Relaxed point defects in Zr2ON2 (Ibca)

Each is one defect in a periodic cell, named by the atoms that it adds and removes. Nearby atoms may have rearranged, and its site needn't be the most stable one. Unless it was free, the lattice is the bulk crystal's, which may come from another functional.

O in place of one Zr atom (N32O17Zr31, charge -3, atomic moments summing to 0.7 μB), loosely relaxed in r2SCAN:
80
Lattice="0 -10.099 0 0 0 10.1575 -10.1608 0 0" pbc="T T T"
Zr -2.53 -9.845 0.026
Zr -2.565 -4.793 0.036
Zr -7.612 -0.275 0.011
Zr -5.097 -7.665 0.413
Zr -0.023 -2.526 0.43
N -6.465 -9.037 0.965
O -9.277 -6.475 1.107
N -8.65 -3.841 1.098
N -1.57 -1.201 1.138
N -3.588 -6.231 1.155
O -4.021 -3.443 1.245
O -6.166 -1.687 1.23
O -1.034 -8.522 1.254
N -6.348 -5.841 1.338
N -3.8 -9.028 1.523
N -1.263 -3.961 1.533
N -8.934 -1.097 1.518
O -6.17 -6.658 2.376
Zr -5.434 -10.07 2.527
Zr -9.83 -5.132 2.543
Zr -7.641 -2.541 2.523
Zr -2.55 -2.533 2.53
Zr -0.287 -10.086 2.585
Zr -2.533 -7.595 2.559
Zr -4.734 -5.07 2.642
N -1.285 -6.156 3.527
N -6.334 -3.987 3.55
N -3.866 -1.13 3.546
N -9.021 -9.155 3.72
O -9.108 -3.398 3.832
O -1.083 -1.612 3.846
N -1.631 -8.939 3.939
O -3.958 -6.68 3.912
N -6.662 -1.246 3.932
O -5.921 -8.756 3.99
N -3.537 -3.887 3.97
N -8.795 -6.141 4.088
Zr -10.11 -7.606 4.636
Zr -5.118 -2.535 4.647
Zr -7.598 -9.807 5.012
Zr -2.54 -5.374 5.075
Zr -7.675 -4.814 5.06
Zr -2.582 -0.297 5.062
Zr -5.099 -7.626 5.516
Zr -10.151 -2.505 5.499
N -6.625 -6.247 6.208
N -1.567 -3.871 6.201
N -8.612 -1.177 6.221
N -3.543 -8.954 6.256
O -1.086 -6.677 6.316
O -6.134 -3.453 6.331
O -4.056 -1.62 6.331
O -9.126 -8.499 6.363
N -3.838 -6.16 6.639
N -8.951 -3.945 6.618
N -1.263 -1.102 6.604
N -6.326 -9.006 6.682
Zr -7.626 -7.608 7.605
Zr -2.55 -7.59 7.622
Zr -5.426 -5.073 7.613
Zr -0.372 -5.056 7.576
Zr -7.638 -2.522 7.596
Zr -2.561 -2.537 7.619
Zr -9.847 -0.008 7.617
Zr -4.779 -0.018 7.656
N -8.976 -6.169 8.535
N -1.267 -9.028 8.635
N -3.858 -3.973 8.64
N -6.336 -1.137 8.623
O -4.049 -8.502 8.934
O -6.175 -6.65 8.917
O -1.076 -3.457 8.908
O -9.147 -1.619 8.896
N -8.641 -8.928 9.032
N -1.572 -6.236 9.026
N -6.668 -3.89 8.992
N -3.552 -1.199 9.04
Zr -0.006 -7.576 9.745
Zr -5.116 -2.564 9.734
Zr -7.805 -5.313 10.047

N in place of one Zr atom (N33O16Zr31, charge +1), loosely relaxed in r2SCAN:
80
Lattice="0 -10.099 0 0 0 10.1575 -10.1608 0 0" pbc="T T T"
Zr -2.537 -9.822 0.001
Zr -2.542 -4.679 0.002
Zr -4.902 -7.45 0.374
Zr -10.081 -2.461 0.449
N -6.855 -9.074 0.897
N -3.482 -6.221 1.117
N -8.594 -3.917 1.112
N -1.576 -1.163 1.141
O -3.987 -3.496 1.239
O -1.094 -8.495 1.278
O -9.105 -6.681 1.286
O -5.986 -1.658 1.331
N -3.938 -8.971 1.482
N -6.296 -6.277 1.495
N -1.217 -3.937 1.533
N -9.02 -1.222 1.73
Zr -7.598 -2.495 2.438
Zr -9.85 -5.019 2.533
Zr -2.525 -2.549 2.518
Zr -0.31 -0.049 2.541
Zr -2.53 -7.598 2.591
Zr -4.767 -5.029 2.552
Zr -5.334 -0.13 2.574
Zr -7.683 -7.476 2.715
N -3.842 -1.099 3.549
N -8.909 -8.974 3.587
N -1.243 -6.168 3.563
N -6.311 -3.998 3.55
O -6.119 -8.531 3.746
O -4.03 -6.642 3.821
O -9.096 -3.491 3.838
N -3.532 -3.878 3.946
O -1.089 -1.617 3.855
N -1.552 -8.924 3.979
N -8.62 -6.227 3.987
N -6.606 -1.214 3.97
Zr -0.033 -7.605 4.695
Zr -5.094 -2.568 4.679
Zr -7.618 -9.873 5.078
Zr -2.54 -5.324 5.076
Zr -7.621 -4.707 5.08
Zr -2.539 -0.308 5.076
Zr -5.048 -7.606 5.461
Zr -10.144 -2.568 5.473
N -3.522 -8.923 6.173
N -6.622 -6.228 6.167
N -1.545 -3.878 6.214
N -8.634 -1.215 6.188
O -1.046 -6.643 6.339
O -6.142 -3.497 6.313
O -3.989 -1.619 6.299
O -9.117 -8.533 6.409
N -6.325 -8.977 6.571
N -3.835 -6.171 6.597
N -8.933 -4 6.606
N -1.236 -1.099 6.604
Zr -7.556 -7.48 7.442
Zr -2.549 -7.597 7.564
Zr -5.389 -5.02 7.624
Zr -0.316 -5.029 7.607
Zr -2.554 -2.55 7.638
Zr -9.908 -0.129 7.58
Zr -4.762 -0.05 7.613
Zr -7.642 -2.496 7.716
N -6.215 -1.226 8.42
N -3.863 -3.935 8.623
N -1.134 -8.971 8.674
N -8.944 -6.281 8.658
O -9.252 -1.658 8.825
O -3.983 -8.493 8.878
O -6.134 -6.681 8.873
O -1.091 -3.492 8.92
N -1.601 -6.218 9.043
N -6.645 -3.916 9.04
N -3.504 -1.161 9.014
N -8.354 -9.086 9.248
Zr -5.156 -2.46 9.708
Zr -0.181 -7.444 9.78
N -7.608 -9.152 10.154
Zr -7.619 -5.404 10.154

N in place of one Zr atom (N33O16Zr31, charge +3), loosely relaxed in r2SCAN:
80
Lattice="0 -10.099 0 0 0 10.1575 -10.1608 0 0" pbc="T T T"
Zr -2.463 -4.797 0.046
Zr -7.634 -0.224 0.044
Zr -2.488 -9.726 0.079
Zr -7.616 -5.409 0.163
Zr -5.074 -7.574 0.402
Zr -10.142 -2.507 0.419
N -6.631 -8.882 1.122
N -3.5 -6.236 1.07
N -8.595 -3.842 1.132
N -1.537 -1.17 1.113
O -3.966 -3.465 1.219
O -6.136 -1.563 1.231
O -1.118 -8.575 1.311
O -8.996 -6.514 1.353
N -3.846 -8.991 1.491
N -6.287 -6.109 1.514
N -1.223 -3.933 1.52
N -8.902 -1.075 1.52
Zr -5.391 -10.087 2.53
Zr -0.314 -10.052 2.511
Zr -7.67 -7.565 2.549
Zr -2.462 -7.572 2.5
Zr -9.826 -5.054 2.544
Zr -4.727 -5.015 2.527
Zr -7.613 -2.511 2.528
Zr -2.522 -2.496 2.521
N -6.298 -3.951 3.546
N -8.906 -8.992 3.567
N -1.241 -6.134 3.557
N -3.833 -1.08 3.55
O -6.123 -8.506 3.828
O -4.017 -6.604 3.816
N -3.519 -3.845 3.933
O -9.069 -3.43 3.874
O -1.056 -1.584 3.859
N -6.606 -1.181 3.943
N -1.546 -8.906 3.98
N -8.61 -6.218 4.014
Zr -0.003 -7.564 4.67
Zr -5.067 -2.516 4.661
Zr -7.617 -9.847 5.022
Zr -2.553 -5.312 5.013
Zr -2.534 -0.275 5.046
Zr -7.598 -4.75 5.054
Zr -5.072 -7.543 5.42
Zr -10.146 -2.478 5.475
N -3.557 -8.894 6.192
N -6.591 -6.231 6.196
N -1.544 -3.825 6.199
N -8.61 -1.2 6.216
O -9.102 -8.504 6.326
O -1.065 -6.623 6.321
O -4.023 -1.585 6.345
O -6.14 -3.451 6.354
N -6.323 -8.995 6.594
N -3.835 -6.118 6.603
N -8.919 -4.033 6.689
N -1.241 -1.03 6.659
Zr -7.505 -7.637 7.438
Zr -2.661 -7.572 7.464
Zr -0.406 -4.935 7.455
Zr -9.819 -0.038 7.557
Zr -5.421 -5.016 7.665
Zr -7.59 -2.522 7.686
Zr -2.571 -2.487 7.681
Zr -4.751 -0.03 7.657
N -6.328 -1.07 8.643
N -1.098 -8.662 8.688
N -3.806 -3.975 8.653
O -4.014 -8.46 8.881
O -6.299 -6.636 8.913
O -1.04 -3.482 8.894
O -9.106 -1.53 8.908
N -8.718 -8.775 9.036
N -0.448 -7.511 9.016
N -3.513 -1.134 9.039
N -9.267 -7.53 9.118
N -1.125 -6.345 9.081
N -6.626 -3.877 9.068
Zr -5.066 -2.523 9.759

N in place of one Zr atom (N33O16Zr31, charge -1), loosely relaxed in r2SCAN:
80
Lattice="0 -10.099 0 0 0 10.1575 -10.1608 0 0" pbc="T T T"
Zr -2.54 -9.815 0.002
Zr -7.615 -5.369 0.002
Zr -2.546 -4.735 0.002
Zr -5.017 -7.527 0.378
Zr -10.083 -2.473 0.471
N -6.946 -8.82 0.808
N -3.527 -6.249 1.122
N -8.601 -3.915 1.122
N -1.58 -1.162 1.137
O -4.001 -3.501 1.243
O -1.106 -8.485 1.274
O -9.144 -6.65 1.28
O -6.02 -1.65 1.309
N -3.923 -9 1.489
N -6.317 -6.209 1.526
N -1.232 -3.946 1.535
N -9.052 -1.265 1.79
Zr -4.775 -5.049 2.542
Zr -2.538 -2.55 2.518
Zr -7.613 -2.516 2.467
Zr -5.372 -0.114 2.531
Zr -0.323 -0.045 2.539
Zr -7.688 -7.562 2.609
Zr -2.549 -7.591 2.576
Zr -9.852 -5.038 2.553
N -3.869 -1.089 3.531
N -8.93 -9.002 3.602
N -1.252 -6.17 3.567
N -6.315 -4.009 3.578
O -6.135 -8.527 3.722
O -4.044 -6.649 3.828
O -9.106 -3.507 3.852
O -1.104 -1.624 3.862
N -1.555 -8.925 3.976
N -8.625 -6.259 3.952
N -3.529 -3.873 3.952
N -6.617 -1.217 3.965
Zr 0 -7.606 4.702
Zr -5.103 -2.566 4.677
Zr -7.629 -9.867 5.081
Zr -2.537 -5.322 5.08
Zr -7.617 -4.79 5.104
Zr -2.536 -0.306 5.085
Zr -5.076 -7.585 5.473
Zr -10.14 -2.557 5.49
N -3.518 -8.921 6.179
N -6.635 -6.283 6.231
N -1.538 -3.881 6.22
N -8.63 -1.208 6.201
O -1.036 -6.649 6.343
O -6.147 -3.507 6.309
O -3.971 -1.634 6.295
O -9.089 -8.535 6.409
N -6.302 -9.023 6.552
N -3.833 -6.16 6.588
N -8.928 -4.006 6.594
N -1.219 -1.084 6.621
Zr -2.536 -7.588 7.59
Zr -0.295 -5.057 7.628
Zr -5.387 -5.025 7.607
Zr -2.524 -2.548 7.644
Zr -9.852 -0.088 7.649
Zr -4.742 -0.053 7.61
Zr -7.489 -7.674 7.668
Zr -7.644 -2.513 7.713
N -6.183 -1.264 8.363
N -3.848 -3.935 8.632
N -1.183 -8.992 8.653
N -8.909 -6.233 8.665
O -9.232 -1.676 8.848
O -3.997 -8.483 8.886
O -6.058 -6.563 8.896
O -1.079 -3.507 8.927
N -1.572 -6.24 9.04
N -6.647 -3.889 9.047
N -3.499 -1.16 9.018
N -8.55 -8.967 9.317
N -7.313 -8.887 9.73
Zr -5.157 -2.467 9.698
Zr -0.081 -7.52 9.787

N in place of one Zr atom (N33O16Zr31, charge -3), loosely relaxed in r2SCAN:
80
Lattice="0 -10.099 0 0 0 10.1575 -10.1608 0 0" pbc="T T T"
Zr -2.531 -4.745 0.008
Zr -2.624 -9.864 0.229
Zr -5.113 -7.55 0.472
Zr -10.154 -2.512 0.452
N -8.602 -3.833 1.118
N -6.634 -8.919 1.158
N -3.534 -6.21 1.151
N -1.579 -1.225 1.214
O -1.176 -8.616 1.309
O -9.039 -6.548 1.309
O -4.028 -3.438 1.28
O -6.116 -1.599 1.265
N -8.934 -1.081 1.547
N -3.901 -8.964 1.621
N -6.304 -6.148 1.559
N -1.227 -3.944 1.558
Zr -0.329 -10.059 2.545
Zr -7.693 -7.555 2.49
Zr -2.486 -7.548 2.522
Zr -9.816 -5.07 2.512
Zr -7.633 -2.516 2.541
Zr -5.442 -10.085 2.574
Zr -4.759 -5.055 2.557
Zr -2.519 -2.545 2.6
N -1.232 -6.126 3.549
N -8.924 -8.987 3.557
N -6.319 -3.929 3.558
N -3.837 -1.081 3.583
O -6.14 -8.482 3.846
O -4.019 -6.635 3.837
O -9.106 -3.431 3.819
O -1.047 -1.588 3.865
N -1.539 -8.897 4.001
N -8.62 -6.219 3.984
N -3.543 -3.862 3.981
N -6.623 -1.172 3.956
Zr 0 -7.555 4.686
Zr -5.074 -2.506 4.667
Zr -7.589 -9.772 5.084
Zr -2.508 -5.31 5.088
Zr -7.617 -4.767 5.087
Zr -2.527 -0.247 5.133
Zr -5.094 -7.565 5.492
Zr -10.149 -2.533 5.516
N -3.528 -8.881 6.246
O -8.992 -8.443 6.25
N -6.581 -6.202 6.188
N -1.541 -3.844 6.226
N -8.55 -1.183 6.199
O -1.06 -6.559 6.291
O -6.104 -3.437 6.335
O -4.015 -1.575 6.346
N -6.277 -9.001 6.581
N -3.855 -6.071 6.57
N -8.902 -3.931 6.571
N -1.202 -1.102 6.606
Zr -4.741 -10.068 7.639
Zr -5.425 -5.018 7.634
Zr -7.601 -2.559 7.638
Zr -2.493 -2.5 7.635
Zr -9.647 -0.021 7.601
Zr -7.678 -7.544 7.674
Zr -2.696 -7.352 7.712
Zr -0.307 -5.126 7.69
N -1.042 -8.716 7.824
N -8.801 -6.013 8.533
N -3.845 -3.922 8.632
N -6.279 -1.121 8.624
N -1.242 -9.4 8.822
N -8.389 -9.056 8.867
O -6.097 -6.628 8.938
N -1.69 -6.099 8.945
O -1.05 -3.392 8.944
O -4.034 -8.488 8.971
O -9.025 -1.694 8.958
N -6.605 -3.867 9.052
N -3.513 -1.155 9.063
Zr -5.068 -2.522 9.74
Zr -7.692 -5.376 10.147
Zr -7.605 -0.283 10.137

N in place of one Zr atom (N33O16Zr31, charge -5), loosely relaxed in r2SCAN:
80
Lattice="0 -10.099 0 0 0 10.1575 -10.1608 0 0" pbc="T T T"
Zr -5.118 -7.6 0.429
Zr -10.044 -2.467 0.484
N -3.516 -6.224 1.143
N -8.559 -3.909 1.126
N -1.544 -1.132 1.096
N -6.543 -8.851 1.197
O -1.152 -8.407 1.232
O -9.095 -6.644 1.237
O -3.964 -3.469 1.236
O -6.002 -1.699 1.309
N -3.818 -9.02 1.522
N -6.305 -6.105 1.524
N -1.195 -3.927 1.526
N -9.081 -1.372 1.928
Zr -0.257 -10.048 2.444
Zr -5.449 -0.007 2.437
Zr -7.577 -7.639 2.479
Zr -2.559 -7.576 2.539
Zr -4.737 -5.032 2.522
Zr -7.562 -2.536 2.486
Zr -2.518 -2.48 2.527
Zr -9.811 -5.045 2.552
N -8.895 -8.987 3.548
N -3.812 -1.081 3.547
N -1.238 -6.137 3.556
N -6.278 -3.986 3.593
O -4.041 -6.627 3.832
O -1.067 -1.6 3.849
N -1.513 -8.922 3.929
O -6.135 -8.489 3.862
N -8.613 -6.245 3.948
N -3.496 -3.855 3.933
O -9.091 -3.519 3.85
N -6.59 -1.18 3.962
Zr -10.125 -7.586 4.653
Zr -5.061 -2.513 4.652
Zr -7.617 -9.833 5.095
Zr -2.525 -5.312 5.072
Zr -7.609 -4.796 5.082
Zr -2.499 -0.272 5.071
Zr -5.105 -7.572 5.504
Zr -10.126 -2.5 5.495
N -3.525 -8.902 6.165
N -6.615 -6.241 6.218
N -1.541 -3.856 6.203
N -8.601 -1.185 6.22
O -9.11 -8.513 6.304
O -1.033 -6.624 6.322
O -6.099 -3.498 6.304
O -3.973 -1.613 6.298
N -6.312 -9.007 6.582
N -3.833 -6.111 6.573
N -8.921 -3.989 6.553
N -1.211 -1.095 6.622
Zr -2.527 -7.546 7.615
Zr -5.401 -5.052 7.606
Zr -0.309 -5.025 7.628
Zr -2.508 -2.51 7.631
Zr -4.748 -0.018 7.604
Zr -7.668 -7.655 7.675
Zr -7.617 -2.516 7.656
Zr -9.805 -0.05 7.832
N -6.169 -1.253 8.37
N -1.284 -8.971 8.519
N -8.917 -6.092 8.618
N -3.846 -3.934 8.63
O -9.2 -1.888 8.797
O -4.028 -8.479 8.899
O -6.101 -6.627 8.912
O -1.108 -3.488 8.926
N -1.58 -6.223 9.019
N -6.619 -3.894 9.031
N -3.492 -1.147 9.02
N -8.455 -8.878 9.072
Zr -10.106 -7.594 9.74
Zr -5.137 -2.462 9.683
N -9.244 -9.542 9.938
Zr -2.52 -9.773 10.137
Zr -7.599 -5.343 10.139
Zr -2.531 -4.74 10.154

N in place of one Zr atom (N33O16Zr31, charge +4, atomic moments summing to 0.7 μB), loosely relaxed in r2SCAN:
80
Lattice="0 -10.099 0 0 0 10.1575 -10.1608 0 0" pbc="T T T"
Zr -2.51 -9.742 0.103
Zr -2.513 -4.736 0.075
Zr -7.6 -0.285 0.077
Zr -7.606 -5.396 0.168
Zr -5.073 -7.574 0.403
Zr -10.144 -2.509 0.425
N -6.645 -8.89 1.106
N -3.487 -6.233 1.056
N -8.596 -3.842 1.133
N -1.539 -1.173 1.12
O -3.963 -3.467 1.209
O -6.145 -1.562 1.222
O -1.122 -8.578 1.309
O -9.002 -6.524 1.324
N -3.851 -8.989 1.495
N -6.286 -6.117 1.514
N -1.225 -3.93 1.53
N -8.905 -1.086 1.533
Zr -5.388 -10.085 2.539
Zr -0.314 -10.048 2.515
Zr -7.682 -7.57 2.54
Zr -2.456 -7.57 2.504
Zr -9.825 -5.062 2.536
Zr -4.736 -5.023 2.529
Zr -7.621 -2.52 2.539
Zr -2.514 -2.493 2.536
N -6.296 -3.952 3.546
N -3.835 -1.079 3.549
N -8.908 -8.993 3.579
N -1.238 -6.133 3.565
O -6.126 -8.509 3.813
O -4.015 -6.601 3.802
N -3.527 -3.844 3.932
O -9.07 -3.436 3.876
O -1.058 -1.58 3.867
N -6.606 -1.182 3.941
N -1.542 -8.903 3.984
N -8.611 -6.221 4.001
Zr -0.003 -7.56 4.679
Zr -5.069 -2.513 4.667
Zr -7.611 -9.847 5.019
Zr -2.554 -5.306 5.007
Zr -7.6 -4.754 5.039
Zr -2.536 -0.269 5.036
Zr -5.068 -7.546 5.395
Zr -10.144 -2.484 5.468
N -3.561 -8.891 6.184
N -6.58 -6.228 6.182
N -1.543 -3.818 6.193
N -8.612 -1.201 6.216
O -1.063 -6.619 6.349
O -4.013 -1.58 6.346
O -9.1 -8.505 6.358
O -6.145 -3.45 6.352
N -6.313 -8.989 6.583
N -3.838 -6.121 6.595
N -8.92 -4.036 6.686
N -1.231 -1.017 6.665
Zr -7.474 -7.603 7.408
Zr -2.689 -7.572 7.444
Zr -0.398 -4.909 7.451
Zr -9.821 -0.066 7.538
Zr -5.42 -5.007 7.661
Zr -7.586 -2.524 7.68
Zr -2.572 -2.486 7.675
Zr -4.752 -0.026 7.653
N -3.811 -3.962 8.642
N -6.328 -1.073 8.635
N -1.099 -8.664 8.712
O -4.008 -8.461 8.88
O -6.287 -6.633 8.907
O -1.045 -3.497 8.904
O -9.104 -1.517 8.916
N -0.523 -7.522 9.031
N -3.516 -1.138 9.037
N -8.708 -8.741 9.099
N -9.181 -7.548 9.098
N -1.104 -6.375 9.091
N -6.63 -3.877 9.061
Zr -5.074 -2.521 9.745

N in place of one Zr atom (N33O16Zr31, charge +2, atomic moments summing to 0.7 μB), loosely relaxed in r2SCAN:
80
Lattice="0 -10.099 0 0 0 10.1575 -10.1608 0 0" pbc="T T T"
Zr -2.44 -4.819 0.021
Zr -7.648 -0.205 0.015
Zr -2.484 -9.726 0.075
Zr -7.634 -5.442 0.157
Zr -5.073 -7.577 0.402
Zr -10.142 -2.512 0.414
N -6.626 -8.884 1.133
N -3.508 -6.24 1.072
N -8.595 -3.853 1.126
N -1.539 -1.176 1.11
O -3.985 -3.456 1.228
O -6.117 -1.578 1.24
O -1.119 -8.579 1.313
O -9.005 -6.522 1.389
N -3.845 -9.001 1.496
N -6.293 -6.116 1.508
N -1.224 -3.938 1.519
N -8.905 -1.08 1.517
Zr -5.396 -10.093 2.525
Zr -0.321 -10.06 2.511
Zr -2.473 -7.579 2.499
Zr -4.725 -5.015 2.521
Zr -7.604 -2.513 2.512
Zr -2.531 -2.505 2.514
Zr -7.662 -7.567 2.566
Zr -9.823 -5.045 2.559
N -6.293 -3.954 3.544
N -8.912 -8.995 3.561
N -1.244 -6.136 3.553
N -3.833 -1.082 3.552
O -6.118 -8.513 3.832
O -4.027 -6.609 3.811
N -3.523 -3.843 3.935
O -9.065 -3.42 3.872
O -1.06 -1.591 3.856
N -6.611 -1.186 3.942
N -1.55 -8.911 3.978
N -8.613 -6.218 4.03
Zr -0.007 -7.567 4.67
Zr -5.071 -2.511 4.666
Zr -7.614 -9.85 5.029
Zr -2.568 -5.321 5.011
Zr -7.596 -4.743 5.064
Zr -2.534 -0.281 5.055
Zr -5.073 -7.548 5.428
Zr -10.147 -2.47 5.471
N -3.555 -8.898 6.198
N -6.587 -6.227 6.19
N -1.551 -3.824 6.186
N -8.613 -1.199 6.212
O -9.111 -8.511 6.314
O -1.069 -6.622 6.32
O -4.028 -1.585 6.347
O -6.136 -3.441 6.352
N -6.321 -9.011 6.59
N -3.841 -6.121 6.595
N -8.916 -4.023 6.689
N -1.237 -1.039 6.657
Zr -7.529 -7.627 7.439
Zr -0.407 -4.933 7.446
Zr -2.64 -7.579 7.478
Zr -9.831 -0.02 7.57
Zr -5.427 -5.017 7.66
Zr -7.591 -2.52 7.686
Zr -2.575 -2.487 7.682
Zr -4.754 -0.028 7.654
N -3.812 -3.975 8.643
N -6.327 -1.075 8.644
N -1.077 -8.649 8.668
O -4.003 -8.465 8.887
O -6.284 -6.642 8.908
O -1.039 -3.464 8.889
O -9.111 -1.52 8.911
N -3.512 -1.14 9.043
N -8.673 -8.753 9.069
N -9.199 -7.467 9.062
N -0.437 -7.485 9.059
N -1.136 -6.304 9.109
N -6.638 -3.884 9.065
Zr -5.073 -2.533 9.757

N in place of one Zr atom (N33O16Zr31, charge -2, atomic moments summing to 0.7 μB), loosely relaxed in r2SCAN:
80
Lattice="0 -10.099 0 0 0 10.1575 -10.1608 0 0" pbc="T T T"
Zr -2.55 -9.806 0.001
Zr -7.61 -5.352 0.013
Zr -2.545 -4.748 0
Zr -5.07 -7.533 0.386
Zr -10.09 -2.476 0.469
N -7.009 -8.74 0.819
N -3.534 -6.255 1.121
N -8.603 -3.907 1.129
N -1.585 -1.159 1.138
O -3.993 -3.499 1.244
O -1.106 -8.49 1.269
O -9.15 -6.647 1.269
O -6.022 -1.664 1.309
N -3.939 -9.002 1.487
N -6.309 -6.148 1.542
N -1.235 -3.947 1.535
N -9.055 -1.271 1.792
Zr -4.766 -5.045 2.539
Zr -7.611 -2.515 2.48
Zr -2.539 -2.549 2.52
Zr -5.381 -0.118 2.526
Zr -0.325 -0.043 2.542
Zr -7.656 -7.606 2.551
Zr -2.555 -7.593 2.57
Zr -9.842 -5.051 2.559
N -3.867 -1.087 3.532
N -8.927 -9.009 3.602
N -1.257 -6.169 3.559
N -6.309 -4.004 3.589
O -6.123 -8.529 3.728
O -4.043 -6.649 3.83
N -8.631 -6.259 3.939
O -9.109 -3.5 3.852
O -1.099 -1.624 3.865
N -1.558 -8.924 3.971
N -3.521 -3.867 3.965
N -6.622 -1.209 3.969
Zr -10.146 -7.605 4.691
Zr -5.105 -2.56 4.675
Zr -7.634 -9.856 5.096
Zr -2.534 -5.328 5.084
Zr -7.615 -4.806 5.098
Zr -2.53 -0.3 5.099
Zr -5.092 -7.58 5.481
Zr -10.138 -2.544 5.506
N -3.521 -8.919 6.185
N -6.626 -6.279 6.232
N -1.537 -3.886 6.226
N -8.628 -1.202 6.209
O -1.03 -6.655 6.34
O -6.141 -3.505 6.308
O -3.97 -1.631 6.296
O -9.086 -8.531 6.392
N -6.302 -9.019 6.559
N -3.829 -6.157 6.59
N -8.926 -4.011 6.588
N -1.222 -1.09 6.623
Zr -2.533 -7.59 7.599
Zr -0.294 -5.06 7.629
Zr -5.385 -5.023 7.6
Zr -2.512 -2.534 7.645
Zr -4.749 -0.046 7.615
Zr -7.504 -7.69 7.734
Zr -7.645 -2.523 7.707
Zr -9.809 -0.059 7.697
N -6.173 -1.284 8.346
N -1.199 -9.003 8.642
N -3.846 -3.936 8.634
N -8.894 -6.216 8.67
O -9.233 -1.73 8.844
O -4.004 -8.476 8.892
O -6.035 -6.541 8.903
O -1.083 -3.517 8.928
N -1.558 -6.25 9.036
N -3.498 -1.156 9.022
N -6.648 -3.885 9.05
N -8.595 -9.029 9.233
N -7.315 -8.886 9.676
Zr -5.153 -2.471 9.692
Zr -0.041 -7.543 9.781

N in place of one Zr atom (N33O16Zr31, charge -4, atomic moments summing to 0.7 μB), loosely relaxed in r2SCAN:
80
Lattice="0 -10.099 0 0 0 10.1575 -10.1608 0 0" pbc="T T T"
Zr -2.534 -4.736 0.012
Zr -5.113 -7.596 0.433
Zr -10.057 -2.471 0.474
N -3.514 -6.224 1.147
N -8.569 -3.907 1.126
N -1.547 -1.132 1.104
N -6.553 -8.846 1.192
O -1.137 -8.407 1.249
O -9.098 -6.653 1.242
O -3.965 -3.469 1.237
O -5.999 -1.698 1.31
N -3.819 -9.014 1.527
N -6.306 -6.102 1.524
N -1.199 -3.927 1.528
N -9.059 -1.322 1.86
Zr -5.451 -0.003 2.435
Zr -0.282 -10.071 2.476
Zr -7.571 -7.633 2.492
Zr -2.557 -7.571 2.547
Zr -4.739 -5.03 2.526
Zr -7.566 -2.519 2.477
Zr -2.526 -2.485 2.525
Zr -9.815 -5.041 2.557
N -3.816 -1.082 3.549
N -8.901 -8.987 3.559
N -1.239 -6.131 3.563
N -6.281 -3.976 3.584
O -4.04 -6.624 3.84
O -9.09 -3.502 3.842
O -1.061 -1.594 3.848
N -1.522 -8.915 3.95
O -6.133 -8.487 3.868
N -8.613 -6.236 3.95
N -3.5 -3.853 3.937
N -6.594 -1.177 3.959
Zr -10.129 -7.579 4.656
Zr -5.063 -2.514 4.655
Zr -7.613 -9.831 5.082
Zr -2.531 -5.311 5.071
Zr -7.606 -4.788 5.07
Zr -2.509 -0.278 5.067
Zr -5.085 -7.579 5.503
Zr -10.127 -2.519 5.488
N -3.514 -8.905 6.183
N -6.622 -6.251 6.224
N -1.542 -3.854 6.203
N -8.602 -1.19 6.206
O -9.105 -8.501 6.321
O -1.037 -6.626 6.329
O -6.094 -3.509 6.307
O -3.973 -1.613 6.303
N -8.921 -3.997 6.549
N -6.308 -8.996 6.596
N -3.828 -6.127 6.591
N -1.208 -1.093 6.623
Zr -7.626 -7.621 7.623
Zr -2.524 -7.562 7.614
Zr -5.391 -5.05 7.613
Zr -0.313 -5.022 7.619
Zr -2.519 -2.523 7.636
Zr -4.742 -0.029 7.616
Zr -7.607 -2.527 7.651
Zr -9.809 -0.104 7.763
N -6.176 -1.254 8.374
N -1.237 -8.964 8.573
N -8.922 -6.11 8.618
N -3.847 -3.936 8.633
O -9.204 -1.898 8.78
O -4.018 -8.481 8.905
O -6.113 -6.644 8.909
O -1.11 -3.495 8.926
N -8.476 -8.891 9.045
N -1.565 -6.228 9.037
N -6.618 -3.899 9.031
N -3.489 -1.149 9.024
Zr -5.136 -2.46 9.688
Zr -10.149 -7.53 9.757
N -9.235 -9.557 9.862
Zr -2.522 -9.773 10.148
Zr -7.602 -5.344 10.147
